Relaxed surfaces of NbMoSe4 (P-6m2)

Miller indices refer to the conventional cell with roughly a = 3.4 Å, c = 13.4 Å. A slab's termination, or an adsorbate's site, needn't be the most stable one. Unless it was free, the lattice is the bulk crystal's, which may come from another functional.

A (0001) slab (1 Mo, 1 Nb and 4 Se atoms), relaxed in r2SCAN with the first 2 atoms held:
6
Lattice="3.3859 0 0 -1.6929 2.9323 0 0 0 24.4294" pbc="T T F"
Se 1.693 0.977 10.636
Se 0 1.955 13.67
Se 1.693 0.977 7.373
Mo 0 0 9.007
Nb 0 0 15.356
Se 0 1.955 17.056

A (0001) slab (1 Mo, 1 Nb and 4 Se atoms), relaxed in r2SCAN with the first 3 atoms held:
6
Lattice="3.3859 0 0 -1.6929 2.9323 0 0 0 24.4294" pbc="T T F"
Se 1.693 0.977 6.123
Mo 0 0 7.757
Se 1.693 0.977 9.386
Se 0 1.955 12.76
Nb 0 0 14.446
Se 0 1.955 16.143

A (0001) slab with H added as an adsorbate (1 H, 4 Mo, 4 Nb and 16 Se atoms), relaxed in r2SCAN with the first 12 atoms held:
25
Lattice="6.7718 0 0 -3.3859 5.8646 0 0 0 24.4294" pbc="T T F"
Se 1.693 0.977 6.123
Se 5.079 0.977 6.123
Se 0 3.91 6.123
Se 3.386 3.91 6.123
Mo 0 0 7.757
Mo 3.386 0 7.757
Mo -1.693 2.932 7.757
Mo 1.693 2.932 7.757
Se 1.693 0.977 9.386
Se 5.079 0.977 9.386
Se 0 3.91 9.386
Se 3.386 3.91 9.386
Se 3.386 1.942 12.702
Se -1.682 4.893 12.702
Se 1.682 4.893 12.702
Se 0 1.955 12.871
Nb 3.386 0 14.406
Nb 1.819 3.005 14.421
Nb 4.953 3.005 14.421
Nb 3.386 5.719 14.421
Se 0 1.955 15.935
Se 3.386 1.939 16.153
Se -1.679 4.895 16.153
Se 1.679 4.895 16.153
H 0 1.955 17.409

A (0001) slab with H added as an adsorbate (1 H, 4 Mo, 4 Nb and 16 Se atoms), relaxed in r2SCAN with the first 12 atoms held:
25
Lattice="6.7718 0 0 -3.3859 5.8646 0 0 0 24.4294" pbc="T T F"
Se 1.693 0.977 6.123
Se 5.079 0.977 6.123
Se 0 3.91 6.123
Se 3.386 3.91 6.123
Mo 0 0 7.757
Mo 3.386 0 7.757
Mo -1.693 2.932 7.757
Mo 1.693 2.932 7.757
Se 1.693 0.977 9.386
Se 5.079 0.977 9.386
Se 0 3.91 9.386
Se 3.386 3.91 9.386
Se 3.386 1.967 12.696
Se -1.687 4.913 12.718
Se 1.687 4.913 12.718
Se 0 1.978 12.803
Nb 3.386 0.022 14.402
Nb 1.791 2.977 14.413
Nb 4.981 2.977 14.413
Nb 3.386 5.835 14.428
Se 3.386 1.958 16.145
Se -1.658 4.892 16.13
Se 1.658 4.892 16.13
Se 0 2.142 16.172
H 0 0.539 16.289

A (0001) slab with H added as an adsorbate (1 H, 4 Mo, 4 Nb and 16 Se atoms), relaxed in r2SCAN with the first 12 atoms held:
25
Lattice="6.7718 0 0 -3.3859 5.8646 0 0 0 24.4294" pbc="T T F"
Se 1.693 0.977 6.123
Se 5.079 0.977 6.123
Se 0 3.91 6.123
Se 3.386 3.91 6.123
Mo 0 0 7.757
Mo 3.386 0 7.757
Mo -1.693 2.932 7.757
Mo 1.693 2.932 7.757
Se 1.693 0.977 9.386
Se 5.079 0.977 9.386
Se 0 3.91 9.386
Se 3.386 3.91 9.386
Se -0.026 1.97 12.754
Se 3.412 1.97 12.754
Se -1.693 4.857 12.754
Se 1.693 4.887 12.823
Nb 0.051 0.029 14.474
Nb 3.335 0.029 14.474
H 1.693 0.977 14.478
Nb -1.693 2.932 14.47
Nb 1.693 2.873 14.474
Se 1.693 4.887 16.133
Se -0.027 1.97 16.201
Se 3.413 1.97 16.201
Se -1.693 4.856 16.201

A (0001) slab with S added as an adsorbate (4 Mo, 4 Nb, 1 S and 16 Se atoms), relaxed in r2SCAN with the first 12 atoms held:
25
Lattice="6.7718 0 0 -3.3859 5.8646 0 0 0 24.4294" pbc="T T F"
Se 1.693 0.977 6.123
Se 5.079 0.977 6.123
Se 0 3.91 6.123
Se 3.386 3.91 6.123
Mo 0 0 7.757
Mo 3.386 0 7.757
Mo -1.693 2.932 7.757
Mo 1.693 2.932 7.757
Se 1.693 0.977 9.386
Se 5.079 0.977 9.386
Se 0 3.91 9.386
Se 3.386 3.91 9.386
Se 3.386 1.937 12.718
Se -1.677 4.896 12.718
Se 1.677 4.896 12.718
Se 0 1.955 12.898
Nb 3.386 0 14.441
Nb 1.809 2.999 14.434
Nb 4.963 2.999 14.434
Nb 3.386 5.731 14.434
Se 0 1.955 15.99
Se 3.386 1.945 16.17
Se -1.685 4.892 16.17
Se 1.685 4.892 16.17
S 0 1.955 18.08

A (0001) slab with S added as an adsorbate (4 Mo, 4 Nb, 1 S and 16 Se atoms), relaxed in r2SCAN with the first 12 atoms held:
25
Lattice="6.7718 0 0 -3.3859 5.8646 0 0 0 24.4294" pbc="T T F"
Se 0 1.955 6.123
Se 3.386 1.955 6.123
Se -1.693 4.887 6.123
Se 1.693 4.887 6.123
Nb 0 0 7.824
Nb 3.386 0 7.824
Nb -1.693 2.932 7.824
Nb 1.693 2.932 7.824
Se 0 1.955 9.509
Se 3.386 1.955 9.509
Se -1.693 4.887 9.509
Se 1.693 4.887 9.509
Se 1.693 0.977 12.933
Se 5.079 0.987 12.884
Se -0.008 3.905 12.884
Se 3.394 3.905 12.884
Mo -1.693 2.932 14.537
Mo 1.693 2.975 14.52
Mo 0.037 5.843 14.52
Mo 3.348 5.843 14.52
Se 1.693 0.977 16.089
Se 5.079 0.97 16.174
Se 0.006 3.913 16.174
Se 3.379 3.913 16.174
S 1.693 0.977 18.162

A (0001) slab with N added as an adsorbate (4 Mo, 1 N, 4 Nb and 16 Se atoms), relaxed in r2SCAN with the first 12 atoms held:
25
Lattice="6.7718 0 0 -3.3859 5.8646 0 0 0 24.4294" pbc="T T F"
Se 1.693 0.977 6.123
Se 5.079 0.977 6.123
Se 0 3.91 6.123
Se 3.386 3.91 6.123
Mo 0 0 7.757
Mo 3.386 0 7.757
Mo -1.693 2.932 7.757
Mo 1.693 2.932 7.757
Se 1.693 0.977 9.386
Se 5.079 0.977 9.386
Se 0 3.91 9.386
Se 3.386 3.91 9.386
Se 3.386 1.955 12.829
Se 0 1.968 12.857
Se -1.682 4.881 12.857
Se 1.682 4.881 12.857
Nb 0 0 14.495
Nb 3.386 0.061 14.548
Nb 1.746 2.902 14.548
Nb 5.026 2.902 14.548
Se 0 2.037 16.318
Se 3.386 1.955 16.287
Se -1.621 4.846 16.318
Se 1.621 4.846 16.318
N 0 0 16.587

A (0001) slab with N added as an adsorbate (4 Mo, 1 N, 4 Nb and 16 Se atoms), relaxed in r2SCAN with the first 12 atoms held:
25
Lattice="6.7718 0 0 -3.3859 5.8646 0 0 0 24.4294" pbc="T T F"
Se 1.693 0.977 6.123
Se 5.079 0.977 6.123
Se 0 3.91 6.123
Se 3.386 3.91 6.123
Mo 0 0 7.757
Mo 3.386 0 7.757
Mo -1.693 2.932 7.757
Mo 1.693 2.932 7.757
Se 1.693 0.977 9.386
Se 5.079 0.977 9.386
Se 0 3.91 9.386
Se 3.386 3.91 9.386
Se 1.693 4.887 12.747
Se -0.049 1.983 12.762
Se 3.435 1.983 12.762
Se -1.693 4.831 12.762
N 1.693 0.977 14.522
Nb -1.693 2.932 14.488
Nb 1.693 2.998 14.502
Nb 0.057 5.832 14.502
Nb 3.329 5.832 14.502
Se -0.06 1.989 16.239
Se 3.446 1.989 16.239
Se -1.693 4.818 16.239
Se 1.693 4.887 16.262

A (0001) slab with O added as an adsorbate (3 Mo, 3 Nb, 1 O and 12 Se atoms), relaxed in RPBE with the first 9 atoms held:
19
Lattice="0 5.8646 0 -5.0788 2.9323 0 0 0 24.4661" pbc="T T F"
Se -3.386 1.955 6.101
Se 0 1.955 6.101
Se -1.693 4.887 6.101
Nb 0 0 7.833
Nb -1.693 2.932 7.833
Nb -3.386 5.865 7.833
Se -3.386 1.955 9.548
Se 0 1.955 9.548
Se -1.693 4.887 9.548
Se -1.588 0.917 14.955
Se -3.281 3.849 14.955
Se -4.974 6.781 15.099
Mo -1.687 2.815 16.656
Mo -4.974 2.986 16.656
Mo -3.182 5.747 16.656
Se -4.974 6.781 18.164
Se -1.588 0.917 18.365
Se -3.281 3.85 18.365
O -4.975 6.782 19.829

A (0001) slab (3 Mo, 3 Nb and 12 Se atoms), relaxed in RPBE with the first 9 atoms held:
18
Lattice="0 5.8646 0 -5.0788 2.9323 0 0 0 24.4661" pbc="T T F"
Se -3.386 1.955 6.101
Se 0 1.955 6.101
Se -1.693 4.887 6.101
Nb 0 0 7.833
Nb -1.693 2.932 7.833
Nb -3.386 5.865 7.833
Se -3.386 1.955 9.548
Se 0 1.955 9.548
Se -1.693 4.887 9.548
Se -1.684 1.242 14.712
Se -3.377 4.174 14.712
Se -5.07 7.107 14.712
Mo -5.07 3.197 16.37
Mo -1.684 3.197 16.37
Mo -3.377 6.129 16.37
Se -1.684 1.242 18.028
Se -3.377 4.174 18.028
Se -5.07 7.107 18.028

A (0001) slab with CO added as an adsorbate (1 C, 3 Mo, 3 Nb, 1 O and 12 Se atoms), relaxed in RPBE with the first 9 atoms held:
20
Lattice="0 5.8646 0 -5.0788 2.9323 0 0 0 24.4661" pbc="T T F"
Se -3.386 1.955 6.101
Se 0 1.955 6.101
Se -1.693 4.887 6.101
Nb 0 0 7.833
Nb -1.693 2.932 7.833
Nb -3.386 5.865 7.833
Se -3.386 1.955 9.548
Se 0 1.955 9.548
Se -1.693 4.887 9.548
Se -1.638 1.064 14.6
Se -3.331 3.996 14.601
Se -5.024 6.928 14.601
Mo -5.024 3.019 16.259
Mo -1.639 3.018 16.259
Mo -3.331 5.951 16.259
Se -1.638 1.064 17.917
Se -3.331 3.997 17.916
Se -5.025 6.928 17.916
O -3.241 2.271 22.093
C -4.364 8.135 22.284

A (0001) slab with CO added as an adsorbate (1 C, 3 Mo, 3 Nb, 1 O and 12 Se atoms), relaxed in RPBE with the first 12 atoms held:
20
Lattice="0 5.8646 0 -5.0788 2.9323 0 0 0 24.4661" pbc="T T F"
Se -1.693 0.977 6.104
Se -3.386 3.91 6.104
Se 0 3.91 6.104
Mo 0 0 7.765
Mo -1.693 2.932 7.765
Mo -3.386 5.865 7.765
Se -1.693 0.977 9.42
Se -3.386 3.91 9.42
Se 0 3.91 9.42
Se -3.386 1.955 12.418
Se 0 1.955 12.418
Se -1.693 4.887 12.418
Nb -1.69 2.934 14.134
Nb -3.389 5.866 14.134
Nb 0 5.861 14.134
Se -3.386 1.955 15.866
Se 0 1.955 15.866
Se -1.693 4.887 15.866
C -1.526 1.633 20.235
O -1.86 2.723 20.243

A (0001) slab with C added as an adsorbate (1 C, 3 Mo, 3 Nb and 12 Se atoms), relaxed in RPBE with the first 12 atoms held:
19
Lattice="0 5.8646 0 -5.0788 2.9323 0 0 0 24.4661" pbc="T T F"
Se -1.693 0.977 6.104
Se -3.386 3.91 6.104
Se 0 3.91 6.104
Mo 0 0 7.765
Mo -1.693 2.932 7.765
Mo -3.386 5.865 7.765
Se -1.693 0.977 9.42
Se -3.386 3.91 9.42
Se 0 3.91 9.42
Se -3.386 1.955 12.418
Se 0 1.955 12.418
Se -1.693 4.887 12.418
Nb -1.693 2.932 14.073
Nb 0 0.001 14.158
Nb -3.387 5.864 14.158
Se -5.065 4.879 16.024
Se -1.691 4.897 16.018
Se -3.393 7.813 16.018
C -1.689 2.93 16.219
